Relaxed structures from a DFT study of the I2 stacking fault on (0001) in a random wurtzite Ga0.917In0.083N alloy

They can include metastable forms and reference structures, such as a clean host or a free molecule. Learned potentials proposed many of the starting structures, and made any amorphous part.

The alloy (Ga66In6N72), relaxed in r2SCAN:
144
Lattice="9.6413 -5.5664 0 0 11.1328 0 -1.6069 -0.9277 15.6937" pbc="T T T"
Ga 4.829 -2.783 0.33
Ga 8.045 -2.78 0.335
Ga 0.004 0.027 0.324
Ga 3.184 -0.029 0.327
Ga 6.431 -0.045 0.287
Ga 1.608 2.781 0.344
Ga 4.778 2.814 0.304
Ga 3.219 5.572 0.343
Ga 6.414 5.621 0.34
In 8.003 2.797 0.369
Ga 0.022 5.51 0.377
Ga 1.646 8.341 0.362
N 6.571 -0.079 2.231
N 4.822 2.947 2.246
N 4.837 -2.785 2.291
N 8.06 -2.799 2.301
N 3.089 -0.08 2.279
N -0.034 -0.019 2.292
N 1.611 2.79 2.303
N 0.022 5.536 2.331
N 3.211 5.593 2.306
N 6.429 5.597 2.298
N 1.587 8.329 2.321
N 8.02 2.782 2.495
Ga 8.026 -4.636 2.944
Ga 3.203 -1.915 2.927
Ga 6.457 -1.883 2.944
Ga 1.549 0.934 2.919
In 4.848 0.941 2.913
Ga 8.076 0.893 2.989
Ga 0.006 3.697 2.973
Ga 3.199 3.748 2.953
Ga 6.417 3.772 2.992
Ga 1.604 6.482 2.956
Ga 4.822 6.501 2.953
Ga 0.012 9.281 3.002
N 7.997 -4.622 4.901
N 3.23 -2.008 4.858
N 6.423 -1.848 4.912
N 8.057 0.908 4.939
N 1.485 1.011 4.857
N -0.017 3.722 4.936
N 3.214 3.705 4.921
N 6.424 3.747 4.94
N 1.604 6.454 4.912
N 4.828 6.472 4.915
N 4.956 1.002 5.022
N 0.016 9.284 4.975
Ga -0.046 0.043 5.539
Ga 8.01 2.769 5.54
Ga 1.627 8.292 5.547
Ga 4.842 -2.819 5.56
Ga 8.022 -2.779 5.557
In 3.194 -0.018 5.58
Ga 6.477 -0.01 5.616
Ga 1.588 2.814 5.572
Ga 4.84 2.828 5.604
Ga 0.006 5.566 5.579
Ga 3.222 5.562 5.558
Ga 6.427 5.579 5.58
N 4.846 -2.792 7.523
N 8.015 -2.761 7.514
N -0.011 0.154 7.474
N 7.905 2.709 7.489
N 0.004 5.588 7.54
N 3.242 5.56 7.516
N 6.438 5.572 7.543
N 1.745 8.272 7.486
N 6.419 -0.022 7.575
N 1.615 2.81 7.552
N 4.806 2.784 7.552
N 3.209 -0.018 7.696
Ga -0.027 3.728 8.145
Ga 8.023 -4.594 8.182
Ga 3.257 -1.894 8.22
Ga 6.422 -1.865 8.188
Ga 4.825 0.937 8.21
Ga 8.014 0.908 8.201
Ga 1.599 0.95 8.195
Ga 3.234 3.731 8.169
Ga 6.398 3.715 8.182
Ga 1.644 6.465 8.174
Ga 4.831 6.496 8.177
In 0.008 9.281 8.162
N 8.044 -4.628 10.149
N 6.399 -1.863 10.145
N 1.583 0.791 10.124
N 6.444 3.733 10.141
N -0.13 3.775 10.079
N 3.339 3.79 10.11
N 1.626 6.49 10.137
N 4.841 6.515 10.137
N 3.218 -1.9 10.174
N 4.804 0.942 10.167
N 8.016 0.945 10.182
N 0.005 9.259 10.287
Ga 4.821 -2.792 10.812
Ga 8 -2.77 10.793
Ga -0.02 -0.015 10.84
Ga 3.205 -0.043 10.781
Ga 6.393 -0.015 10.774
In 1.605 2.794 10.81
Ga 4.856 2.799 10.798
Ga 8.017 2.807 10.808
Ga 0.009 5.578 10.759
Ga 3.252 5.598 10.796
Ga 6.434 5.587 10.783
Ga 1.617 8.327 10.836
N 6.289 -0.077 12.715
N 3.163 -0.025 12.744
N 8.012 2.924 12.744
N 0.152 5.475 12.7
N 6.427 5.619 12.741
N 4.802 -2.794 12.771
N 8.044 -2.769 12.76
N -0.004 0.027 12.796
N 4.826 2.786 12.766
N 3.252 5.566 12.76
N 1.6 8.33 12.793
N 1.636 2.76 12.929
Ga 8.033 -4.62 13.415
Ga 3.202 -1.865 13.412
Ga 6.41 -1.886 13.399
Ga 4.751 0.91 13.368
In 8.047 0.904 13.379
Ga 0.02 3.685 13.449
Ga 3.24 3.728 13.436
Ga 6.405 3.782 13.388
Ga 1.654 6.476 13.416
Ga 4.829 6.506 13.414
Ga 0.001 9.301 13.407
Ga 1.603 0.902 13.458
N 4.683 0.856 15.321
N 6.413 3.862 15.331
N 4.825 -4.604 15.377
N 8.043 -4.618 15.381
N 3.193 -1.871 15.381
N 6.449 -1.865 15.357
N 1.585 0.902 15.418
N 0.016 3.696 15.406
N 3.227 3.742 15.385
N 1.63 6.488 15.383
N -0.023 9.258 15.372
N -1.493 6.408 15.489

The alloy (Ga66In6N72), relaxed in r2SCAN:
144
Lattice="9.6413 -5.5664 0 0 11.1328 0 0 1.8555 15.6948" pbc="T T T"
Ga 8.019 -2.737 0.325
Ga 3.241 -0.024 0.339
Ga 6.433 0.004 0.325
Ga 8.021 2.746 0.326
Ga 1.607 2.806 0.337
Ga 4.788 2.767 0.322
Ga 3.216 5.57 0.342
Ga 6.392 5.603 0.312
Ga 4.832 8.355 0.332
In 0.001 11.13 0.339
Ga 0.002 5.556 0.381
Ga 1.655 8.317 0.36
N 6.427 5.734 2.25
N 8.034 -2.756 2.288
N 3.182 -0.03 2.3
N 6.44 -0.001 2.287
N 4.689 2.709 2.276
N 8.158 2.71 2.264
N 1.567 2.763 2.301
N 0.017 5.542 2.335
N 3.215 5.578 2.302
N 1.639 8.337 2.318
N 4.819 8.377 2.298
N 9.633 5.56 2.471
Ga 6.429 -1.85 2.947
Ga 4.8 0.868 2.912
Ga 3.149 3.722 2.919
In 6.438 3.732 2.928
Ga 9.627 -1.861 2.957
Ga 1.617 0.928 2.999
Ga 8.054 0.901 2.958
Ga 1.61 6.491 2.968
Ga 4.804 6.536 2.952
Ga 8.029 6.551 2.981
Ga 0.041 9.243 2.984
Ga 3.217 9.267 2.958
N 4.833 0.776 4.847
N 6.436 -1.877 4.911
N 9.602 -1.843 4.91
N 8.026 0.935 4.922
N 3.089 3.797 4.858
N 1.59 6.511 4.932
N 4.821 6.491 4.92
N 8.034 6.529 4.933
N 3.214 9.239 4.913
N 0.024 9.26 4.936
N 1.623 0.934 4.972
N 6.558 3.788 5.034
Ga 3.234 -0.057 5.547
Ga 1.561 2.825 5.543
Ga 9.617 5.552 5.54
Ga 8.032 -2.773 5.582
Ga 6.445 -0.037 5.558
Ga 9.629 0.004 5.557
In 4.795 2.763 5.579
Ga 8.084 2.776 5.615
Ga 3.193 5.6 5.57
Ga 6.448 5.615 5.604
Ga 4.83 8.347 5.558
Ga 1.614 8.352 5.578
N 8.043 -2.779 7.545
N 3.354 -0.077 7.487
N 6.451 -0.011 7.523
N 9.623 0.022 7.515
N 1.597 2.937 7.478
N 9.512 5.493 7.488
N 4.85 8.343 7.515
N 1.611 8.373 7.538
N 8.027 2.763 7.573
N 3.221 5.593 7.551
N 6.413 5.569 7.552
N 4.815 2.766 7.694
Ga 1.581 6.513 8.144
Ga 6.438 -1.855 8.181
Ga 9.629 -1.812 8.184
In 1.615 0.93 8.163
Ga 4.866 0.892 8.221
Ga 8.029 0.92 8.183
Ga 3.208 3.733 8.199
Ga 6.432 3.72 8.206
Ga 9.621 3.692 8.201
Ga 4.84 6.514 8.167
Ga 8.005 6.497 8.184
Ga 3.252 9.247 8.173
N 6.45 -1.838 10.144
N 8.004 0.924 10.139
N 3.196 3.573 10.13
N 8.05 6.511 10.144
N 1.478 6.563 10.078
N 4.943 6.571 10.105
N 3.235 9.269 10.135
N 4.832 0.888 10.174
N 0.006 3.722 10.154
N 6.412 3.723 10.162
N 9.623 3.73 10.182
N 1.617 0.907 10.287
Ga 8.04 -2.773 10.791
Ga 3.235 -0.026 10.826
Ga 6.433 -0.008 10.811
Ga 9.604 0.022 10.786
Ga 4.82 2.743 10.792
Ga 1.589 2.766 10.837
Ga 8 2.771 10.775
In 3.209 5.579 10.812
Ga 6.456 5.576 10.791
Ga 9.627 5.589 10.811
Ga 1.614 8.366 10.763
Ga 4.859 8.374 10.798
N 7.897 2.713 12.715
N 0.001 5.598 12.747
N 9.628 5.711 12.747
N 1.751 8.268 12.706
N 8.033 -2.759 12.758
N 3.236 -0.027 12.775
N 6.42 -0.015 12.768
N 1.602 2.807 12.792
N 4.785 2.765 12.765
N 6.412 5.557 12.751
N 4.859 8.333 12.764
N 3.228 5.544 12.931
Ga 6.436 -1.849 13.405
Ga 9.635 -1.819 13.386
Ga 1.642 0.939 13.384
Ga 4.826 0.918 13.416
Ga 8.012 0.91 13.409
Ga 6.375 3.703 13.398
Ga 4.836 6.494 13.449
Ga 7.992 6.521 13.39
In 0.007 9.264 13.394
Ga 3.267 9.256 13.412
Ga 3.205 3.684 13.453
Ga 1.616 6.477 13.45
N 9.63 -1.71 15.328
N 1.729 0.842 15.332
N 7.901 6.426 15.338
N 6.434 -1.831 15.361
N 4.845 0.925 15.382
N 8.037 0.962 15.375
N 3.19 3.682 15.404
N 6.402 3.702 15.374
N 1.605 6.517 15.41
N 4.809 6.49 15.41
N 3.245 9.258 15.378
N 0.022 9.267 15.511

The alloy (Ga66In6N72), relaxed in r2SCAN:
144
Lattice="9.6413 -5.5664 0 0 11.1328 0 1.6069 -0.9277 15.6931" pbc="T T T"
Ga 9.628 -5.521 0.321
Ga 4.848 -2.798 0.324
Ga 8.04 -2.785 0.332
Ga 9.637 -0.068 0.345
Ga 3.219 0.017 0.341
Ga 6.396 -0.015 0.308
Ga 1.615 2.781 0.345
Ga 4.823 2.788 0.344
Ga 7.973 2.825 0.329
Ga 3.245 5.526 0.335
Ga 6.439 5.579 0.35
In 1.625 8.354 0.373
N 9.64 -5.54 2.286
N 8.045 -2.788 2.292
N 6.298 -0.072 2.264
N 9.776 -0.098 2.276
N 3.178 -0.023 2.304
N 1.626 2.764 2.308
N 4.821 2.797 2.303
N 8.015 2.957 2.266
N 3.234 5.551 2.299
N 6.423 5.598 2.311
N 4.785 8.326 2.29
N 1.601 8.345 2.498
Ga 6.406 -1.914 2.908
Ga 1.595 0.925 2.944
Ga 4.76 0.94 2.918
In 8.054 0.945 2.917
Ga 4.814 6.487 2.948
Ga 8.035 -4.635 2.953
Ga 3.227 -1.853 3.01
Ga 9.664 -1.897 2.964
Ga 3.213 3.707 2.961
Ga 6.402 3.757 2.966
Ga 9.63 3.768 2.984
Ga 1.646 6.455 2.991
N 6.439 -2.009 4.844
N 9.634 -1.855 4.926
N 1.569 0.942 4.901
N 4.699 1.013 4.857
N 3.195 3.727 4.927
N 6.424 3.708 4.93
N 9.64 3.745 4.935
N 1.631 6.474 4.941
N 4.816 6.456 4.907
N 8.042 6.471 4.915
N 3.232 -1.849 4.98
N 8.168 1.002 5.026
Ga 3.169 0.044 5.54
Ga 1.582 8.334 5.54
Ga 4.842 8.291 5.548
Ga 9.641 -5.556 5.58
Ga 8.05 -2.822 5.56
In 6.406 -0.021 5.577
Ga 9.69 -0.011 5.616
Ga 1.597 2.786 5.558
Ga 4.798 2.817 5.571
Ga 8.054 2.828 5.602
Ga 3.221 5.567 5.58
Ga 6.433 5.565 5.559
N 9.652 -5.562 7.542
N 4.961 -2.861 7.488
N 8.056 -2.793 7.524
N 3.204 0.156 7.475
N 1.59 2.805 7.514
N 8.022 2.784 7.55
N 3.218 5.588 7.541
N 6.456 5.561 7.517
N 1.478 8.275 7.488
N 9.633 -0.022 7.574
N 4.827 2.811 7.552
N 6.424 -0.019 7.692
Ga 3.186 3.729 8.148
Ga 8.047 -4.638 8.177
In 3.222 -1.852 8.16
Ga 6.472 -1.892 8.225
Ga 9.635 -1.866 8.185
Ga 8.038 0.938 8.208
Ga 1.595 0.973 8.182
Ga 4.817 0.951 8.194
Ga 6.45 3.729 8.164
Ga 9.612 3.714 8.183
Ga 1.585 6.475 8.201
Ga 4.858 6.464 8.177
N 8.061 -4.621 10.137
N 9.61 -1.865 10.141
N 4.808 0.793 10.122
N 1.613 0.941 10.149
N 9.661 3.732 10.142
N 3.083 3.777 10.085
N 6.559 3.785 10.103
N 4.841 6.487 10.141
N 6.435 -1.896 10.18
N 8.019 0.943 10.164
N 1.585 6.513 10.182
N 3.222 9.264 10.285
Ga 9.651 -5.552 10.79
Ga 8.036 -2.796 10.814
Ga 3.199 -0.004 10.828
Ga 6.427 -0.038 10.793
Ga 9.602 -0.019 10.77
Ga 1.568 2.799 10.795
In 4.823 2.797 10.806
Ga 8.074 2.796 10.8
Ga 3.216 5.583 10.763
Ga 6.474 5.59 10.787
Ga 4.832 8.328 10.833
Ga 1.594 8.375 10.809
N 9.489 -0.089 12.706
N 3.346 5.488 12.709
N 6.48 5.546 12.746
N 1.598 8.494 12.745
N 9.648 -5.531 12.755
N 8.012 -2.808 12.773
N 6.391 -0.016 12.765
N 3.219 0.056 12.775
N 1.605 2.804 12.764
N 8.049 2.78 12.767
N 4.814 8.33 12.789
N 4.854 2.771 12.923
Ga 8.047 -4.642 13.416
Ga 6.415 -1.869 13.409
Ga 9.607 -1.888 13.41
Ga 3.225 -1.797 13.382
Ga 7.984 0.918 13.4
Ga 1.609 0.952 13.411
Ga 3.232 3.688 13.436
Ga 6.464 3.715 13.447
Ga 9.629 3.762 13.407
In 1.586 6.474 13.381
Ga 4.885 6.46 13.383
Ga 4.826 0.917 13.46
N 3.208 -1.716 15.33
N 4.942 6.406 15.327
N 8.059 -4.641 15.382
N 6.405 -1.873 15.368
N 9.618 -1.872 15.38
N 4.832 0.934 15.417
N 8.006 0.92 15.375
N 1.609 0.962 15.374
N 3.224 3.705 15.386
N 6.468 3.702 15.403
N 9.642 3.74 15.363
N 11.11 0.848 15.498

The alloy (Ga66In6N72), relaxed in r2SCAN:
144
Lattice="9.6413 -5.5664 0 0 11.1328 0 0 -1.8555 15.6948" pbc="T T T"
Ga 8.003 -4.609 0.327
Ga 3.252 -1.852 0.322
Ga 6.425 -1.886 0.295
Ga 9.63 -1.855 0.337
Ga 4.802 0.937 0.303
Ga 8.036 0.9 0.324
Ga 1.609 0.97 0.32
Ga 3.21 3.707 0.333
Ga 6.395 3.704 0.335
Ga 4.824 6.477 0.322
Ga 1.648 6.458 0.377
In 0.01 9.304 0.358
N 6.423 -2.009 2.239
N 4.692 0.993 2.245
N 8.027 -4.659 2.293
N 3.218 -1.857 2.299
N 9.627 -1.849 2.303
N 1.554 0.953 2.278
N 8.166 1.005 2.261
N 3.193 3.712 2.301
N 6.429 3.69 2.304
N 4.82 6.437 2.275
N 1.651 6.5 2.337
N 0.029 9.303 2.482
Ga 4.81 -2.856 2.9
Ga 8.04 -2.814 2.945
Ga 3.145 0.022 2.9
In 6.435 -0.003 2.924
Ga 1.591 2.794 2.949
Ga 4.794 2.8 2.948
Ga 6.43 5.545 2.941
Ga 0.042 5.574 2.947
Ga 9.626 -5.534 2.983
Ga 8.048 2.806 2.985
Ga 3.227 5.543 2.953
Ga 1.635 8.345 3.007
N 4.833 -2.937 4.839
N 3.087 0.085 4.844
N 9.601 -5.529 4.931
N 8.026 -2.771 4.912
N 1.585 2.806 4.919
N 4.821 2.772 4.918
N 8.036 2.802 4.938
N 3.221 5.524 4.909
N 6.437 5.539 4.907
N 0.023 5.566 4.909
N 6.552 0.068 5.031
N 1.626 8.347 4.98
Ga 1.558 -0.885 5.538
Ga 3.239 7.36 5.548
Ga 6.446 -3.75 5.553
Ga 9.627 -3.69 5.568
In 4.788 -0.952 5.577
Ga 8.087 -0.929 5.606
Ga 9.621 1.842 5.557
Ga 3.187 1.89 5.564
Ga 6.446 1.895 5.604
Ga 1.61 4.648 5.566
Ga 4.833 4.628 5.558
Ga 8.035 4.643 5.577
N 6.452 -3.722 7.519
N 9.622 -3.684 7.519
N 1.598 -0.775 7.475
N 9.514 1.781 7.498
N 3.219 1.882 7.546
N 4.85 4.63 7.514
N 8.044 4.64 7.541
N 1.608 4.664 7.531
N 3.357 7.344 7.487
N 8.031 -0.947 7.568
N 6.414 1.855 7.552
N 4.816 -0.947 7.692
Ga 1.579 2.805 8.142
Ga 9.629 -5.521 8.176
Ga 4.867 -2.82 8.221
Ga 8.028 -2.79 8.184
Ga 3.209 0.023 8.194
Ga 6.433 0.008 8.203
Ga 9.621 -0.02 8.207
Ga 4.841 2.801 8.163
Ga 8.005 2.785 8.186
Ga 3.252 5.535 8.169
Ga 6.438 5.566 8.175
In 1.62 8.353 8.165
N 8.004 -2.791 10.141
N 3.198 -0.135 10.123
N 0.005 0.014 10.144
N 8.052 2.802 10.146
N 1.473 2.851 10.076
N 4.947 2.861 10.102
N 3.234 5.562 10.131
N 6.447 5.584 10.137
N 4.83 -2.822 10.176
N 6.413 0.013 10.16
N 9.623 0.021 10.189
N 1.616 8.333 10.291
Ga 6.43 -3.722 10.81
Ga 9.603 -3.695 10.793
Ga 4.821 -0.965 10.79
Ga 1.588 -0.934 10.828
Ga 7.996 -0.945 10.771
In 3.209 1.871 10.8
Ga 6.46 1.866 10.793
Ga 9.628 1.885 10.819
Ga 1.617 4.652 10.757
Ga 4.857 4.665 10.793
Ga 8.041 4.655 10.782
Ga 3.232 7.398 10.83
N 7.892 -1.012 12.709
N 1.758 4.548 12.695
N 8.031 4.676 12.742
N 6.411 -3.733 12.767
N 1.605 -0.88 12.776
N 4.788 -0.94 12.763
N 0 1.872 12.764
N 6.424 1.85 12.756
N 9.632 2.011 12.766
N 4.85 4.624 12.757
N 3.225 7.402 12.783
N 3.232 1.843 12.914
Ga 9.632 -5.55 13.411
Ga 4.823 -2.789 13.414
Ga 8.005 -2.816 13.41
Ga 3.211 -0.009 13.443
Ga 6.385 -0.008 13.401
Ga 4.838 2.785 13.443
Ga 7.993 2.84 13.395
In 0.009 5.54 13.357
Ga 3.258 5.546 13.415
Ga 6.428 5.561 13.401
Ga 1.645 8.402 13.387
Ga 1.618 2.762 13.451
N 1.743 -2.698 15.331
N 7.904 2.856 15.338
N 9.623 -5.561 15.375
N 4.847 -2.777 15.378
N 8.023 -2.805 15.377
N 3.213 0.016 15.387
N 6.431 -0.004 15.375
N 1.602 2.767 15.409
N 4.806 2.778 15.396
N 3.221 5.561 15.383
N 6.406 5.56 15.354
N 0.03 5.428 15.456

The alloy (Ga66In6N72), relaxed in r2SCAN:
144
Lattice="9.6413 -5.5664 0 0 11.1328 0 1.6069 0.9277 15.6925" pbc="T T T"
Ga 6.424 -1.878 0.319
Ga 9.628 -1.867 0.332
Ga 7.998 0.848 0.325
Ga 4.828 0.925 0.34
Ga 1.638 0.965 0.341
Ga 3.201 3.722 0.321
Ga 6.366 3.727 0.297
In 9.667 3.755 0.302
Ga 4.81 6.496 0.339
Ga 8.006 6.524 0.335
Ga 3.261 9.287 0.328
Ga 1.628 6.453 0.381
N 6.304 3.776 2.243
N 6.422 -1.913 2.274
N 9.631 -1.875 2.294
N 8.017 0.766 2.265
N 4.826 0.926 2.308
N 1.632 0.955 2.308
N 3.171 3.735 2.281
N 1.611 6.493 2.338
N 4.802 6.495 2.302
N 8.035 6.484 2.302
N 3.25 9.286 2.3
N 9.797 3.808 2.407
Ga 8.032 -2.796 2.946
Ga 6.405 -0.079 2.915
Ga 1.595 2.799 2.938
Ga 4.758 2.803 2.906
In 8.042 2.776 2.942
Ga 6.407 5.586 2.945
Ga 4.824 8.33 2.941
Ga 3.219 0.002 2.957
Ga 9.649 -0.034 2.952
Ga 3.212 5.566 2.966
Ga 9.672 5.63 2.985
Ga 1.673 8.349 2.984
N 6.433 -0.157 4.849
N 4.699 2.865 4.848
N 8.042 -2.807 4.91
N 3.216 0 4.941
N 9.633 0.007 4.918
N 1.569 2.807 4.896
N 3.201 5.581 4.931
N 6.432 5.556 4.916
N 9.654 5.607 4.938
N 1.644 8.342 4.938
N 4.822 8.307 4.901
N 8.16 2.85 5.049
Ga 4.83 -0.988 5.537
Ga 3.165 1.894 5.525
Ga 9.644 -3.695 5.58
Ga 8.05 -0.966 5.558
In 6.396 1.828 5.584
Ga 9.698 1.851 5.613
Ga 1.596 4.647 5.557
Ga 4.803 4.668 5.569
Ga 8.063 4.685 5.599
Ga 3.225 7.423 5.579
Ga 6.437 7.414 5.554
Ga 1.586 10.193 5.555
N 9.653 -3.705 7.542
N 4.956 -1.002 7.479
N 8.058 -0.937 7.522
N 3.206 2.007 7.464
N 1.59 4.661 7.512
N 4.83 4.665 7.55
N 3.219 7.445 7.54
N 6.456 7.416 7.511
N 1.481 10.134 7.498
N 9.64 1.835 7.574
N 8.025 4.644 7.55
N 6.424 1.837 7.696
Ga 3.187 5.585 8.142
Ga 8.045 -2.782 8.174
In 3.224 0.006 8.171
Ga 6.471 -0.037 8.218
Ga 9.637 -0.009 8.183
Ga 1.598 2.828 8.175
Ga 4.815 2.804 8.191
Ga 8.041 2.793 8.202
Ga 6.451 5.586 8.164
Ga 9.614 5.572 8.188
Ga 1.589 8.332 8.207
Ga 4.859 8.321 8.169
N 8.054 -2.767 10.134
N 9.611 -0.01 10.14
N 4.804 2.646 10.12
N 1.614 2.794 10.143
N 3.08 5.633 10.077
N 6.552 5.645 10.103
N 9.661 5.586 10.15
N 4.839 8.345 10.131
N 6.435 -0.04 10.172
N 8.02 2.797 10.159
N 1.587 8.372 10.19
N 3.222 -0.016 10.296
Ga 9.648 -3.692 10.784
Ga 4.84 -0.952 10.83
Ga 8.035 -0.941 10.806
Ga 6.427 1.817 10.787
Ga 9.603 1.838 10.769
Ga 3.197 1.851 10.831
Ga 8.066 4.65 10.793
Ga 1.569 4.651 10.791
In 4.816 4.651 10.799
Ga 3.221 7.437 10.758
Ga 6.463 7.451 10.792
Ga 1.593 10.231 10.826
N 9.637 -3.668 12.745
N 9.494 1.766 12.707
N 3.358 7.335 12.699
N 8.012 -0.954 12.761
N 4.837 -0.949 12.78
N 6.395 1.841 12.76
N 3.219 1.908 12.778
N 1.607 4.647 12.759
N 8.026 4.635 12.757
N 6.454 7.416 12.756
N 1.599 10.355 12.777
N 4.836 4.622 12.914
Ga 8.032 -2.785 13.412
Ga 6.433 -0.005 13.415
Ga 9.608 -0.045 13.396
Ga 3.263 0.056 13.377
Ga 1.604 2.794 13.417
Ga 7.988 2.774 13.399
Ga 3.22 5.543 13.443
Ga 6.435 5.579 13.431
Ga 9.596 5.627 13.387
In 1.604 8.314 13.375
Ga 4.86 8.332 13.419
Ga 4.828 2.772 13.457
N 3.375 0.096 15.315
N 9.503 5.646 15.329
N 8.009 -2.783 15.372
N 9.627 -0.053 15.351
N 6.461 0.007 15.378
N 1.605 2.772 15.385
N 4.847 2.799 15.41
N 8.035 2.783 15.373
N 3.196 5.55 15.396
N 6.39 5.591 15.376
N 4.809 8.35 15.389
N 1.598 8.198 15.487

The alloy (Ga66In6N72), relaxed in r2SCAN:
144
Lattice="9.6413 -5.5664 0 0 11.1328 0 -1.6069 0.9277 15.694" pbc="T T T"
Ga 8.021 -4.596 0.332
Ga 3.25 -1.875 0.304
Ga 6.417 -1.864 0.33
Ga 4.826 0.892 0.3
Ga 1.627 0.961 0.337
Ga -0.023 3.721 0.32
Ga 3.194 3.725 0.298
Ga 6.429 3.73 0.293
Ga 4.821 6.49 0.341
Ga 7.993 0.884 0.367
Ga 1.626 6.449 0.377
In 0.005 9.313 0.364
N 4.818 0.772 2.241
N 3.089 3.783 2.246
N 6.585 3.789 2.232
N 8.064 -4.615 2.302
N 6.416 -1.88 2.294
N 1.606 0.935 2.309
N 8.007 0.923 2.33
N -0.05 3.737 2.276
N 1.598 6.491 2.334
N 4.824 6.477 2.305
N 3.209 9.219 2.266
N 0.034 9.298 2.487
Ga 8.02 -2.771 2.938
Ga 3.198 -0.072 2.895
Ga 1.544 2.816 2.905
In 4.843 2.787 2.903
Ga 6.463 5.598 2.935
Ga 4.819 8.329 2.943
Ga 0.009 0.03 3.011
Ga 6.424 -0.044 2.959
Ga 8.065 2.777 2.986
Ga -0.016 5.573 2.958
Ga 3.2 5.582 2.963
Ga 1.628 8.325 2.985
N 3.222 -0.156 4.835
N 1.485 2.873 4.848
N 7.998 -2.761 4.895
N 6.413 0.002 4.922
N 8.049 2.773 4.939
N -0.02 5.584 4.927
N 3.224 5.554 4.928
N 6.446 5.587 4.899
N 1.621 8.302 4.936
N 4.829 8.319 4.908
N 0.007 0.019 4.982
N 4.953 2.851 5.015
Ga -0.046 1.909 5.542
Ga 1.624 10.148 5.545
Ga 6.432 -3.71 5.562
Ga 4.832 -0.972 5.557
Ga 8.02 -0.92 5.557
In 3.188 1.833 5.57
Ga 6.474 1.845 5.615
Ga 8.015 4.626 5.556
Ga 1.587 4.675 5.57
Ga 4.855 4.678 5.591
Ga 0.004 7.426 5.577
Ga 3.231 7.408 5.571
N 6.439 -3.711 7.531
N 1.744 -1.001 7.486
N 4.841 -0.939 7.521
N 8.014 -0.905 7.512
N -0.009 2.015 7.476
N 4.812 4.64 7.544
N 7.906 4.567 7.497
N 0 7.446 7.539
N 3.245 7.413 7.522
N 6.419 1.834 7.573
N 1.614 4.668 7.55
N 3.209 1.839 7.686
Ga -0.029 5.585 8.144
Ga 4.834 -2.785 8.174
Ga 8.021 -2.738 8.176
In 0.009 0.008 8.164
Ga 3.257 -0.034 8.22
Ga 6.419 -0.01 8.182
Ga 1.603 2.808 8.193
Ga 4.825 2.793 8.203
Ga 8.012 2.764 8.204
Ga 3.238 5.583 8.165
Ga 6.399 5.57 8.187
Ga 1.644 8.32 8.17
N 4.842 -2.767 10.133
N 8.041 -2.77 10.143
N 6.396 -0.008 10.138
N 1.593 2.648 10.123
N -0.134 5.632 10.08
N 3.341 5.643 10.104
N 6.447 5.587 10.148
N 1.626 8.343 10.132
N 3.222 -0.039 10.174
N 4.805 2.798 10.16
N 8.013 2.805 10.184
N 0.008 11.118 10.29
Ga 6.434 -3.691 10.783
Ga 4.824 -0.941 10.805
Ga 7.993 -0.913 10.792
Ga -0.017 1.849 10.83
Ga 3.214 1.818 10.79
Ga 6.39 1.839 10.769
Ga 4.854 4.65 10.795
In 1.604 4.653 10.804
Ga 8.023 4.663 10.819
Ga 0.004 7.438 10.756
Ga 3.252 7.449 10.793
Ga 1.623 10.18 10.828
N 6.425 -3.662 12.742
N 6.283 1.772 12.706
N 0.138 7.338 12.694
N 4.804 -0.954 12.76
N 8.027 -0.913 12.761
N 3.183 1.84 12.763
N 0.004 1.904 12.78
N 4.819 4.636 12.759
N 8.029 4.785 12.765
N 3.247 7.411 12.76
N 1.615 10.18 12.779
N 1.627 4.625 12.922
Ga 4.822 -2.782 13.418
Ga 8.032 -2.766 13.414
Ga 0.039 0.049 13.386
Ga 3.216 -0.016 13.4
Ga 6.39 -0.031 13.408
Ga 4.778 2.775 13.399
In 8.03 2.754 13.387
Ga 0.003 5.548 13.433
Ga 3.234 5.575 13.443
Ga 6.397 5.632 13.378
Ga 1.646 8.323 13.411
Ga 1.612 2.77 13.455
N 0.137 0.079 15.331
N 6.321 5.667 15.308
N 4.803 -2.773 15.383
N 8.037 -2.775 15.38
N 3.234 -0.02 15.352
N 6.401 -0.02 15.371
N 1.629 2.791 15.41
N 4.82 2.785 15.374
N -0.023 5.556 15.379
N 3.205 5.574 15.4
N 1.6 8.325 15.377
N 8.026 2.639 15.496
